Relaxed crystal structures

NiMn(CN)4 (Immm), relaxed in r2SCAN:
{"group": "Immm", "cell": {"a": 9.023, "b": 10.139, "c": 3.405}, "sites": [["Mn", "2a", 0, 0, 0], ["Ni", "2d", 0.5, 0, 0.5], ["C", "4f", 0.2022, 0.5, 0], ["N", "4f", 0.3316, 0.5, 0], ["C", "4g", 0, 0.3192, 0], ["N", "4g", 0, 0.205, 0]]}

MnPt(CN)3 (P-1), relaxed in r2SCAN:
{"group": "P-1", "cell": {"a": 3.347, "b": 8.844, "c": 8.866, "alpha": 61.59, "beta": 90.98, "gamma": 92.91}, "sites": [["Mn", "2i", 0.6982, 0.8, 0.1299], ["Pt", "2i", 0.8593, 0.1608, 0.3876], ["C", "2i", 0.8247, 0.1147, 0.1955], ["N", "2i", 0.7741, 0.0941, 0.0737], ["C", "2i", 0.8366, 0.2011, 0.5837], ["N", "2i", 0.7936, 0.231, 0.6981], ["C", "2i", 0.7461, 0.4063, 0.241], ["N", "2i", 0.7043, 0.5537, 0.1676]]}

MnPd(CN)2 (R-3m), relaxed in r2SCAN:
{"group": "R-3m", "cell": {"a": 3.16, "c": 26.026}, "sites": [["Pd", "3a", 0, 0, 0], ["Mn", "3b", 0, 0, 0.5], ["C", "6c", 0, 0, 0.0735], ["N", "6c", 0, 0, 0.1198]]}

MnIr(CN)3 (Cmcm), relaxed in r2SCAN:
{"group": "Cmcm", "cell": {"a": 9.084, "b": 16.627, "c": 3.032}, "sites": [["Mn", "4c", 0, 0.1225, 0.25], ["Ir", "4c", 0, 0.4299, 0.25], ["C", "4c", 0, 0.3138, 0.25], ["C", "8g", 0.2146, 0.4227, 0.25], ["N", "4c", 0, 0.2438, 0.25], ["N", "8g", 0.158, 0.9093, 0.25]]}

CoMn(CN)3 (P-1), relaxed in r2SCAN:
{"group": "P-1", "cell": {"a": 6.305, "b": 8.765, "c": 9.146, "alpha": 62.05, "beta": 71.71, "gamma": 77.13}, "sites": [["Co", "2i", 0.0708, 0.3824, 0.1154], ["Co", "2i", 0.4275, 0.6167, 0.885], ["Mn", "2i", 0.0389, 0.8126, 0.256], ["Mn", "2i", 0.4625, 0.1839, 0.7426], ["C", "2i", 0.05, 0.3245, 0.3421], ["C", "2i", 0.078, 0.3983, 0.8916], ["C", "2i", 0.2013, 0.1614, 0.1589], ["C", "2i", 0.2996, 0.8383, 0.8389], ["C", "2i", 0.4186, 0.603, 0.1072], ["C", "2i", 0.4485, 0.6727, 0.659], ["N", "2i", 0.0268, 0.282, 0.4868], ["N", "2i", 0.1394, 0.3097, 0.8153], ["N", "2i", 0.2353, 0.985, 0.8051], ["N", "2i", 0.2662, 0.0152, 0.1905], ["N", "2i", 0.3538, 0.6871, 0.1879], ["N", "2i", 0.4736, 0.7153, 0.514]]}

Mn2Ir3(CN)7 (Cm), relaxed in r2SCAN:
{"group": "Cm", "cell": {"a": 17.995, "b": 3.005, "c": 9.858, "beta": 98.78}, "sites": [["Mn", "2a", 0, 0, 0.1531], ["Mn", "2a", 0.5122, 0, 0.8083], ["Ir", "2a", 0.7539, 0, 0.2221], ["Ir", "2a", 0.2562, 0, -0.0168], ["Ir", "2a", 0.7583, 0, 0.7363], ["N", "2a", 0.5802, 0, 0.2095], ["N", "2a", 0.08, 0, 0.9334], ["N", "2a", 0.582, 0, 0.6637], ["C", "2a", 0.6453, 0, 0.2052], ["C", "2a", 0.1467, 0, 0.9531], ["C", "2a", 0.6472, 0, 0.6943], ["N", "2a", 0.9322, 0, 0.7514], ["N", "2a", 0.4325, 0, 0.0267], ["N", "2a", 0.9301, 0, 0.2975], ["C", "2a", 0.8669, 0, 0.7538], ["C", "2a", 0.3658, 0, 0.0096], ["C", "2a", 0.865, 0, 0.2655], ["C", "2a", 0.7565, 0, 0.5407], ["N", "2a", 0.7552, 0, 0.4225]]}

Mn2Pt3(CN)6 (C2/m), relaxed in r2SCAN:
{"group": "C2/m", "cell": {"a": 5.325, "b": 9.266, "c": 8.987, "beta": 101.37}, "sites": [["Mn", "4g", 0, 0.1665, 0], ["Pt", "2c", 0, 0, 0.5], ["Pt", "4h", 0, 0.3398, 0.5], ["C", "4i", 0.0708, 0, 0.7197], ["C", "8j", 0.0741, 0.3345, 0.7197], ["N", "4i", 0.099, 0, 0.8525], ["N", "8j", 0.1262, 0.3236, 0.8522]]}
